Relaxed structures from a DFT study of an O vacancy in a stack of monoclinic HfO2(010) between Mo(110) electrodes

They can include metastable forms and reference structures, such as a clean host or a free molecule. Learned potentials proposed many of the starting structures, and made any amorphous part.

A periodic cell (Hf56Mo75O111, net moment 1 μB), relaxed in r2SCAN:
242
Lattice="10.59 0 0 -1.6816 10.0883 0 0.6864 0.2743 29.7696" pbc="T T T"
Mo 1.235 3.596 0.016
Mo 6.812 7.619 0.015
Mo 9.138 2.899 0.057
Mo 1.405 6.314 0.106
Mo 1.705 8.903 0.055
Mo 9.004 0.206 0.16
Mo 6.685 5.012 0.158
Mo 4.962 0.586 2.133
Mo 2.734 5.295 2.146
Mo 3.021 7.987 2.147
Mo 7.614 1.236 2.167
Mo -0.199 1.92 2.232
Mo 2.463 2.6 2.193
Mo 5.167 3.267 2.153
Mo 7.919 3.96 2.182
Mo -0.028 4.602 2.197
Mo 5.402 5.942 2.18
Mo 8.161 6.68 2.2
Mo 0.261 7.268 2.191
Mo 5.705 8.651 2.166
Mo 8.445 9.34 2.202
Mo 0.547 9.996 2.175
Mo 8.867 0.24 4.413
Mo 0.996 0.914 4.396
Mo 3.707 1.595 4.369
Mo 6.419 2.27 4.373
Mo 9.117 2.933 4.407
Mo 1.249 3.606 4.387
Mo 3.958 4.282 4.372
Mo 6.665 4.962 4.4
Mo 9.383 5.618 4.421
Mo 1.496 6.278 4.377
Mo 4.22 6.97 4.378
Mo 6.937 7.639 4.382
Mo -0.95 8.317 4.427
Mo 1.769 8.982 4.359
Mo 4.472 9.659 4.393
Mo 2.964 7.952 6.533
Mo 4.946 0.554 6.574
Mo 7.654 1.259 6.586
Mo 10.355 1.913 6.627
Mo 2.524 2.612 6.574
Mo 5.199 3.277 6.595
Mo 7.902 3.95 6.629
Mo 0.017 4.621 6.614
Mo 2.716 5.286 6.572
Mo 5.461 5.978 6.611
Mo 0.288 7.323 6.602
Mo 5.69 8.647 6.637
Mo 8.405 9.318 6.639
Mo 0.551 10.019 6.6
Mo 8.127 6.629 6.681
Mo 1.107 0.914 8.696
Mo 6.364 2.244 8.684
Mo 9.164 2.866 8.74
Mo 4.031 7.027 8.652
Mo 1.783 8.977 8.697
Mo 8.772 0.201 8.812
Mo 3.805 1.664 8.843
Mo 1.39 3.541 8.754
Mo 3.927 4.34 8.814
Mo 9.498 5.601 8.754
Mo -0.949 8.324 8.803
Mo 4.539 9.708 8.779
Mo 6.477 5.035 8.876
Mo 1.414 6.189 8.912
Mo 7.026 7.633 8.92
O 3.476 8.571 10.281
O 6.821 3.488 10.377
O 9.432 4.212 10.389
O 0.438 9.209 10.375
O 9.048 1.487 10.537
O 6.722 6.271 10.683
O 3.568 1.47 10.849
O 1.471 6.474 10.965
Hf 5.045 7.43 11.236
Hf 0.039 2.657 11.277
Hf 5.222 2.577 11.387
Hf -0.288 7.423 11.355
Hf 2.68 4.938 11.579
Hf 7.911 4.772 11.701
Hf 2.108 9.75 11.696
Hf 7.449 9.918 11.775
O 5.52 0.78 12.309
O 0.25 0.864 12.314
O 4.434 5.882 12.329
O 9.645 5.875 12.428
O 1.349 3.558 12.627
O 6.028 8.547 12.675
O 3.98 3.486 12.83
O 0.733 8.494 12.844
O 8.66 8.495 12.804
O 9.28 3.423 12.871
O 6.61 3.482 12.865
O 3.352 8.451 12.944
O 8.13 0.856 13.238
O 2.868 0.811 13.287
O 7.158 5.889 13.289
O 1.955 5.842 13.39
Hf 0.148 4.891 13.856
Hf 5.392 4.883 13.893
Hf -0.557 9.879 13.858
Hf 4.687 9.859 13.856
Hf 2.768 2.571 14.292
Hf 8.039 2.599 14.322
Hf 2.014 7.621 14.338
Hf 7.295 7.625 14.288
O 5.433 6.652 14.925
O 1.021 1.536 14.981
O 6.321 1.519 14.975
O 0.14 6.621 14.954
O 8.694 9.05 15.349
O 1.524 3.979 15.416
O 4.177 3.981 15.367
O 9.48 4.007 15.363
O 3.409 9.042 15.415
O 6.051 9.016 15.399
O 6.818 3.993 15.473
O 0.746 9.024 15.463
O 3.677 1.567 15.832
O 9.015 1.559 15.865
O 2.816 6.608 15.923
O 8.102 6.633 15.87
Hf 0.123 2.682 16.418
Hf 5.425 2.589 16.477
Hf 4.592 7.624 16.494
Hf -0.687 7.65 16.47
Hf 7.261 9.873 16.849
Hf 2.842 4.833 16.91
Hf 8.118 4.862 16.922
Hf 2.022 9.89 16.903
O 4.62 5.861 17.547
O 5.438 0.859 17.59
O 9.891 5.902 17.562
O 1.402 3.45 17.925
O 5.884 8.499 17.94
O 4.059 3.45 18.045
O 6.714 3.463 17.97
O 9.366 3.453 18.006
O 0.6 8.481 17.965
O 8.55 8.668 18.021
O 3.237 8.506 18.06
O 8.138 0.832 18.411
O 2.711 0.859 18.362
O 7.252 5.908 18.437
O 1.979 5.858 18.464
Hf 5.49 4.844 19.088
Hf 0.192 4.853 19.073
Hf -0.595 9.836 19.141
Hf 4.658 9.885 19.085
Hf 2.765 2.591 19.495
Hf 8.088 2.583 19.496
Hf 1.955 7.61 19.513
Hf 7.228 7.643 19.516
O 0.955 1.557 20.049
O 6.33 1.543 20.148
O 0.173 6.607 20.136
O 5.468 6.61 20.142
O 9.495 3.978 20.514
O 8.657 8.992 20.539
O 1.562 3.964 20.615
O 4.207 3.976 20.559
O 6.854 3.976 20.622
O 0.703 9.037 20.61
O 3.365 9.014 20.556
O 6.01 9.017 20.634
O 3.646 1.544 21.008
O 8.96 1.545 21.015
O 8.097 6.581 21.029
O 2.814 6.588 21.06
Hf 0.136 2.596 21.658
Hf 5.441 2.592 21.665
Hf -0.732 7.611 21.686
Hf 4.577 7.614 21.701
Hf 2.866 4.838 22.129
Hf 8.134 4.827 22.107
Hf 2.007 9.885 22.11
Hf 7.288 9.886 22.091
O 5.448 0.839 22.726
O 10.775 0.808 22.661
O 9.918 5.844 22.692
O 4.644 5.853 22.741
O 6.746 3.436 23.127
O 9.384 3.409 23.131
O 1.465 3.47 23.121
O 0.552 8.512 23.126
O 3.194 8.492 23.232
O 5.832 8.488 23.17
O 8.483 8.471 23.177
O 4.109 3.447 23.251
O 8.099 0.789 23.615
O 2.882 0.791 23.675
O 2.022 5.886 23.683
O 7.287 5.869 23.674
Hf 0.216 4.865 24.247
Hf 5.534 4.819 24.311
Hf -0.704 9.899 24.252
Hf 4.59 9.898 24.277
Hf 2.854 2.565 24.699
Hf 8.165 2.552 24.673
Hf 1.853 7.653 24.719
Hf 7.182 7.653 24.701
O 1.076 1.602 25.16
O 0.091 6.643 25.235
O 6.408 1.5 25.361
O 5.405 6.588 25.352
O 9.513 4.006 25.565
O 8.521 9.07 25.64
O 6.927 3.887 25.79
O 4.297 4.026 25.825
O 3.231 9.059 25.765
O 1.613 3.936 25.888
O 0.561 8.984 25.859
O 5.871 8.985 25.884
O 9.246 1.49 26.088
O 3.872 1.665 26.239
O 2.688 6.651 26.33
O 7.99 6.686 26.308
Hf 4.443 7.664 26.813
Hf 0.349 2.558 26.903
Hf 9.733 7.691 26.879
Hf 5.684 2.548 27.016
Hf 2.962 4.848 27.212
Hf 8.287 4.834 27.174
Hf 1.559 10.13 27.248
Hf 6.998 10.056 27.226
O 1.506 1.02 27.6
O 10.045 5.829 27.619
O 7.222 1.333 27.912
O 9.348 3.267 27.918
O 4.54 5.991 28.05
O 6.637 4.103 28.298
O 8.524 9.055 28.298
O 4.969 0.368 28.37
Mo 1.717 1.284 29.638
Mo 10.074 6.017 29.616
Mo 5.051 9.991 29.555
Mo 4.591 4.481 29.654
Mo 4.999 7.295 29.709
Mo -0.269 8.574 29.694
Mo 4.346 1.884 29.763
Mo 7.185 2.496 29.758

A periodic cell (Hf56Mo75O111, net moment 0.7 μB), relaxed in r2SCAN:
242
Lattice="10.59 0 0 -1.6816 10.0883 0 0.6864 0.2743 29.7696" pbc="T T T"
Mo 1.235 3.597 0.022
Mo 6.812 7.62 0.016
Mo 9.139 2.901 0.058
Mo 1.405 6.316 0.107
Mo 1.703 8.903 0.057
Mo 9.002 0.206 0.161
Mo 6.684 5.012 0.159
Mo 4.96 0.587 2.135
Mo 2.735 5.297 2.148
Mo 3.02 7.988 2.149
Mo 7.614 1.237 2.168
Mo -0.2 1.921 2.234
Mo 2.463 2.601 2.194
Mo 5.167 3.268 2.154
Mo 7.918 3.961 2.183
Mo -0.029 4.603 2.199
Mo 5.401 5.943 2.18
Mo 8.16 6.681 2.203
Mo 0.259 7.268 2.192
Mo 5.704 8.652 2.167
Mo 8.444 9.342 2.203
Mo 0.546 9.998 2.177
Mo 8.866 0.241 4.414
Mo 0.994 0.915 4.397
Mo 3.706 1.596 4.371
Mo 6.418 2.271 4.374
Mo 9.116 2.935 4.408
Mo 1.249 3.607 4.388
Mo 3.957 4.284 4.373
Mo 6.664 4.963 4.402
Mo 9.382 5.619 4.423
Mo 1.494 6.279 4.379
Mo 4.22 6.971 4.38
Mo 6.936 7.64 4.383
Mo -0.951 8.318 4.43
Mo 1.768 8.983 4.36
Mo 4.472 9.66 4.394
Mo 2.963 7.953 6.534
Mo 4.944 0.556 6.576
Mo 7.653 1.26 6.586
Mo 10.353 1.914 6.628
Mo 2.523 2.614 6.574
Mo 5.198 3.278 6.596
Mo 7.901 3.952 6.631
Mo 0.016 4.622 6.616
Mo 2.716 5.287 6.574
Mo 5.461 5.979 6.613
Mo 0.287 7.324 6.605
Mo 5.689 8.649 6.638
Mo 8.404 9.318 6.64
Mo 0.549 10.02 6.603
Mo 8.126 6.63 6.685
Mo 1.103 0.919 8.692
Mo 6.363 2.245 8.685
Mo 9.161 2.866 8.741
Mo 4.03 7.029 8.653
Mo 1.781 8.975 8.697
Mo 8.771 0.201 8.811
Mo 3.802 1.667 8.844
Mo 1.388 3.545 8.754
Mo 3.926 4.341 8.813
Mo 9.497 5.604 8.757
Mo -0.946 8.325 8.807
Mo 4.539 9.71 8.779
Mo 6.472 5.035 8.88
Mo 1.412 6.186 8.918
Mo 7.025 7.633 8.922
O 3.479 8.568 10.279
O 6.818 3.486 10.379
O 9.427 4.211 10.387
O 0.446 9.194 10.38
O 9.047 1.483 10.537
O 6.725 6.268 10.683
O 3.573 1.456 10.847
O 1.47 6.471 10.97
Hf 5.044 7.422 11.24
Hf 0.034 2.653 11.284
Hf 5.224 2.566 11.393
Hf -0.293 7.416 11.366
Hf 2.676 4.932 11.588
Hf 7.91 4.763 11.71
Hf 2.108 9.741 11.709
Hf 7.449 9.912 11.777
O 5.525 0.769 12.31
O 0.253 0.855 12.308
O 4.433 5.872 12.328
O 9.646 5.864 12.435
O 1.348 3.55 12.629
O 6.03 8.54 12.673
O 3.978 3.477 12.828
O 0.734 8.483 12.849
O 8.662 8.486 12.798
O 9.278 3.414 12.87
O 6.61 3.474 12.867
O 3.354 8.442 12.946
O 8.134 0.847 13.24
O 2.873 0.8 13.29
O 7.155 5.883 13.289
O 1.957 5.832 13.395
Hf 0.15 4.878 13.871
Hf 5.392 4.875 13.899
Hf 4.691 9.849 13.864
Hf -0.557 9.87 13.862
Hf 2.767 2.563 14.297
Hf 8.04 2.59 14.33
Hf 2.015 7.612 14.345
Hf 7.295 7.62 14.294
O 5.432 6.645 14.927
O 1.016 1.531 14.968
O 6.316 1.513 14.972
O 0.143 6.611 14.959
O 8.696 9.035 15.342
O 1.525 3.966 15.422
O 4.176 3.972 15.366
O 9.478 3.991 15.366
O 3.408 9.034 15.417
O 6.055 9.009 15.4
O 6.816 3.985 15.474
O 0.746 9.015 15.462
O 3.67 1.561 15.839
O 9.005 1.552 15.866
O 2.817 6.6 15.925
O 8.102 6.619 15.866
Hf 0.122 2.651 16.433
Hf 5.423 2.581 16.481
Hf -0.69 7.643 16.473
Hf 4.594 7.619 16.499
Hf 2.839 4.825 16.915
Hf 8.12 4.852 16.924
Hf 2.018 9.884 16.909
Hf 7.273 9.874 16.863
O 4.62 5.854 17.548
O 5.438 0.85 17.586
O 9.891 5.893 17.561
O 1.403 3.441 17.932
O 5.881 8.491 17.946
O 4.059 3.443 18.047
O 9.365 3.446 18.01
O 6.714 3.453 17.97
O 0.594 8.479 17.964
O 8.542 8.632 18.023
O 3.234 8.499 18.062
O 2.727 0.849 18.381
O 8.131 0.823 18.418
O 7.252 5.897 18.439
O 1.976 5.854 18.464
Hf 0.191 4.846 19.073
Hf 5.49 4.837 19.088
Hf -0.615 9.845 19.117
Hf 4.655 9.878 19.085
Hf 2.765 2.584 19.5
Hf 8.087 2.576 19.498
Hf 1.947 7.61 19.515
Hf 7.226 7.635 19.514
O 6.326 1.537 20.149
O 0.958 1.554 20.057
O 0.17 6.6 20.137
O 5.464 6.601 20.144
O 9.494 3.973 20.516
O 8.653 8.992 20.534
O 1.561 3.962 20.62
O 4.207 3.971 20.561
O 6.854 3.97 20.624
O 0.7 9.031 20.613
O 3.361 9.01 20.558
O 6.006 9.01 20.636
O 3.645 1.542 21.019
O 8.96 1.541 21.017
O 8.097 6.579 21.03
O 2.811 6.584 21.061
Hf 0.136 2.592 21.658
Hf 5.441 2.586 21.666
Hf -0.732 7.614 21.679
Hf 4.575 7.609 21.7
Hf 2.864 4.834 22.129
Hf 8.135 4.825 22.105
Hf 2.002 9.879 22.107
Hf 7.286 9.881 22.09
O 5.447 0.834 22.728
O 10.771 0.805 22.664
O 4.643 5.849 22.742
O 9.919 5.844 22.692
O 6.746 3.432 23.13
O 9.383 3.408 23.134
O 1.464 3.467 23.124
O 0.549 8.507 23.13
O 3.192 8.488 23.234
O 5.83 8.483 23.172
O 8.482 8.467 23.177
O 4.109 3.444 23.254
O 8.097 0.784 23.616
O 2.88 0.785 23.679
O 2.021 5.882 23.687
O 7.287 5.865 23.676
Hf 0.213 4.864 24.243
Hf 5.533 4.815 24.31
Hf -0.706 9.895 24.25
Hf 4.588 9.894 24.275
Hf 8.164 2.548 24.671
Hf 2.852 2.56 24.698
Hf 7.181 7.649 24.698
Hf 1.851 7.651 24.718
O 1.074 1.598 25.162
O 0.088 6.64 25.238
O 6.408 1.495 25.364
O 5.403 6.584 25.353
O 9.514 4.001 25.567
O 8.519 9.065 25.641
O 6.927 3.882 25.791
O 4.298 4.024 25.828
O 3.228 9.056 25.768
O 1.613 3.931 25.891
O 0.56 8.981 25.863
O 5.87 8.981 25.886
O 9.244 1.487 26.09
O 3.873 1.663 26.241
O 2.685 6.648 26.333
O 7.988 6.683 26.31
Hf 4.442 7.661 26.812
Hf 0.346 2.554 26.9
Hf 9.732 7.687 26.876
Hf 5.683 2.544 27.015
Hf 2.961 4.846 27.209
Hf 8.287 4.83 27.171
Hf 1.561 10.128 27.246
Hf 6.996 10.052 27.224
O 1.509 1.022 27.603
O 10.043 5.826 27.62
O 7.224 1.332 27.913
O 9.345 3.263 27.921
O 4.539 5.989 28.052
O 6.636 4.102 28.3
O 8.525 9.057 28.3
O 4.97 0.365 28.371
Mo 1.717 1.285 29.639
Mo 10.071 6.016 29.616
Mo 5.05 9.991 29.556
Mo 4.591 4.482 29.654
Mo 4.998 7.295 29.71
Mo -0.271 8.574 29.696
Mo 4.346 1.884 29.764
Mo 7.185 2.494 29.758

A periodic cell (Hf56Mo75O111), relaxed in r2SCAN:
242
Lattice="10.59 0 0 -1.6816 10.0883 0 0.6864 0.2743 29.7696" pbc="T T T"
Mo 1.24 3.595 0.026
Mo 6.811 7.621 0.018
Mo 9.142 2.898 0.059
Mo 1.402 6.314 0.112
Mo 1.695 8.9 0.065
Mo 9.003 0.206 0.165
Mo 6.686 5.012 0.158
Mo 4.961 0.586 2.134
Mo 2.736 5.295 2.149
Mo 7.614 1.236 2.169
Mo -0.199 1.919 2.236
Mo 2.464 2.597 2.194
Mo 5.169 3.266 2.153
Mo 7.918 3.959 2.183
Mo -0.028 4.602 2.201
Mo 5.404 5.941 2.182
Mo 8.161 6.679 2.206
Mo 0.258 7.265 2.197
Mo 3.022 7.986 2.152
Mo 5.705 8.65 2.169
Mo 8.445 9.341 2.204
Mo 0.547 9.994 2.178
Mo 8.867 0.24 4.416
Mo 0.994 0.914 4.399
Mo 3.706 1.594 4.372
Mo 6.418 2.269 4.375
Mo 9.116 2.934 4.409
Mo 1.249 3.606 4.391
Mo 3.957 4.282 4.372
Mo 6.665 4.962 4.404
Mo 9.381 5.616 4.427
Mo 1.496 6.277 4.38
Mo 4.22 6.97 4.381
Mo 6.938 7.639 4.383
Mo -0.95 8.316 4.434
Mo 1.769 8.982 4.361
Mo 4.472 9.659 4.396
Mo 2.965 7.951 6.535
Mo 4.944 0.554 6.578
Mo 7.654 1.26 6.586
Mo 10.355 1.91 6.63
Mo 2.523 2.612 6.574
Mo 5.198 3.276 6.594
Mo 7.902 3.95 6.637
Mo 0.018 4.621 6.618
Mo 2.717 5.285 6.575
Mo 5.461 5.978 6.611
Mo 0.289 7.324 6.605
Mo 5.69 8.648 6.639
Mo 8.403 9.314 6.642
Mo 0.551 10.019 6.607
Mo 8.124 6.626 6.692
Mo 1.101 0.916 8.691
Mo 6.36 2.247 8.685
Mo 9.165 2.863 8.742
Mo 4.033 7.029 8.653
Mo 1.78 8.963 8.698
Mo 8.771 0.199 8.81
Mo 3.801 1.668 8.848
Mo 1.383 3.543 8.756
Mo 3.927 4.343 8.803
Mo 9.504 5.611 8.759
Mo -0.939 8.321 8.809
Mo 4.542 9.709 8.777
Mo 6.443 5.034 8.896
Mo 1.411 6.177 8.93
Mo 7.024 7.633 8.926
O 3.484 8.56 10.27
O 6.813 3.49 10.381
O 9.412 4.217 10.376
O 0.459 9.172 10.381
O 9.049 1.48 10.531
O 6.728 6.265 10.677
O 3.579 1.443 10.845
O 1.467 6.467 10.975
Hf 0.024 2.654 11.302
Hf 5.04 7.421 11.256
Hf 5.232 2.548 11.406
Hf -0.305 7.41 11.393
Hf 2.667 4.929 11.61
Hf 7.912 4.752 11.736
Hf 2.11 9.732 11.727
Hf 7.454 9.909 11.781
O 0.263 0.849 12.29
O 5.54 0.753 12.301
O 4.433 5.861 12.322
O 9.656 5.845 12.448
O 1.348 3.543 12.633
O 6.037 8.536 12.664
O 3.979 3.468 12.821
O 8.672 8.478 12.777
O 9.274 3.403 12.864
O 6.61 3.468 12.868
O 3.365 8.43 12.943
O 0.741 8.471 12.851
O 8.144 0.841 13.241
O 2.886 0.787 13.291
O 7.148 5.884 13.28
O 1.963 5.819 13.401
Hf 0.156 4.856 13.911
Hf 5.396 4.869 13.909
Hf 4.703 9.84 13.881
Hf -0.554 9.863 13.866
Hf 2.765 2.558 14.304
Hf 8.046 2.582 14.347
Hf 7.296 7.621 14.31
Hf 2.021 7.604 14.358
O 1.007 1.533 14.931
O 5.434 6.639 14.929
O 6.308 1.511 14.963
O 0.155 6.599 14.966
O 8.701 9.009 15.318
O 1.534 3.946 15.434
O 4.177 3.966 15.364
O 9.477 3.964 15.372
O 3.408 9.031 15.417
O 6.063 9.005 15.397
O 6.812 3.981 15.47
O 0.75 9.006 15.455
O 3.658 1.559 15.846
O 8.984 1.545 15.867
O 2.824 6.594 15.925
O 8.109 6.596 15.851
Hf 0.129 2.567 16.483
Hf 5.42 2.577 16.484
Hf -0.695 7.642 16.477
Hf 4.599 7.622 16.507
Hf 2.835 4.821 16.923
Hf 8.131 4.839 16.921
Hf 2.007 9.883 16.915
Hf 7.31 9.894 16.901
O 4.621 5.852 17.548
O 5.435 0.846 17.58
O 9.892 5.887 17.557
O 1.411 3.437 17.948
O 4.064 3.442 18.048
O 6.717 3.443 17.965
O 9.368 3.443 18.017
O 0.575 8.498 17.962
O 5.871 8.485 17.958
O 8.523 8.553 18.017
O 3.223 8.499 18.061
O 2.752 0.846 18.409
O 8.111 0.818 18.43
O 7.253 5.884 18.439
O 1.969 5.862 18.458
Hf -0.678 9.915 19.021
Hf 0.195 4.846 19.066
Hf 5.495 4.838 19.084
Hf 4.649 9.878 19.081
Hf 2.771 2.585 19.511
Hf 8.089 2.576 19.497
Hf 1.928 7.627 19.519
Hf 7.227 7.633 19.503
O 0.973 1.564 20.078
O 0.168 6.594 20.134
O 5.465 6.594 20.148
O 6.323 1.54 20.151
O 9.499 3.978 20.52
O 8.653 9.016 20.51
O 1.567 3.973 20.63
O 4.211 3.975 20.566
O 6.861 3.971 20.623
O 0.713 9.016 20.634
O 3.363 9.017 20.561
O 6.004 9.008 20.64
O 8.964 1.548 21.02
O 3.649 1.552 21.037
O 8.105 6.592 21.026
O 2.813 6.59 21.059
Hf 0.144 2.599 21.654
Hf 5.446 2.587 21.665
Hf -0.722 7.644 21.65
Hf 4.577 7.614 21.688
Hf 2.869 4.843 22.123
Hf 8.146 4.84 22.092
Hf 1.997 9.876 22.096
Hf 7.291 9.883 22.076
O 5.454 0.839 22.731
O 10.771 0.816 22.67
O 4.645 5.858 22.746
O 9.924 5.864 22.689
O 6.753 3.44 23.131
O 9.388 3.424 23.136
O 1.47 3.473 23.133
O 0.546 8.513 23.146
O 3.192 8.493 23.236
O 5.831 8.487 23.176
O 8.483 8.478 23.171
O 4.114 3.453 23.26
O 8.103 0.787 23.614
O 2.882 0.788 23.684
O 2.022 5.889 23.691
O 7.29 5.873 23.674
Hf 0.211 4.879 24.228
Hf -0.707 9.9 24.242
Hf 5.538 4.824 24.297
Hf 4.591 9.899 24.263
Hf 2.851 2.563 24.686
Hf 8.171 2.555 24.655
Hf 1.851 7.661 24.711
Hf 7.185 7.657 24.688
O 1.077 1.602 25.165
O 0.091 6.645 25.246
O 6.416 1.502 25.362
O 5.41 6.59 25.355
O 9.529 4.001 25.571
O 8.522 9.068 25.643
O 6.939 3.887 25.785
O 4.315 4.032 25.837
O 3.232 9.062 25.772
O 1.624 3.932 25.902
O 0.562 8.986 25.873
O 5.875 8.987 25.89
O 9.248 1.492 26.089
O 3.882 1.673 26.242
O 2.692 6.654 26.334
O 7.994 6.686 26.308
Hf 4.449 7.664 26.803
Hf 0.347 2.561 26.891
Hf 9.735 7.689 26.87
Hf 5.695 2.56 26.993
Hf 8.297 4.831 27.16
Hf 2.97 4.854 27.199
Hf 1.568 10.142 27.235
Hf 7.002 10.057 27.217
O 1.512 1.028 27.605
O 10.048 5.83 27.628
O 7.218 1.325 27.915
O 9.349 3.262 27.925
O 4.542 5.996 28.058
O 6.653 4.104 28.294
O 8.525 9.063 28.304
O 4.967 0.347 28.385
Mo 1.719 1.288 29.638
Mo 10.071 6.017 29.619
Mo 5.049 9.989 29.559
Mo 4.586 4.485 29.661
Mo 4.999 7.297 29.712
Mo -0.274 8.577 29.7
Mo 4.349 1.884 29.766
Mo 7.186 2.496 29.754
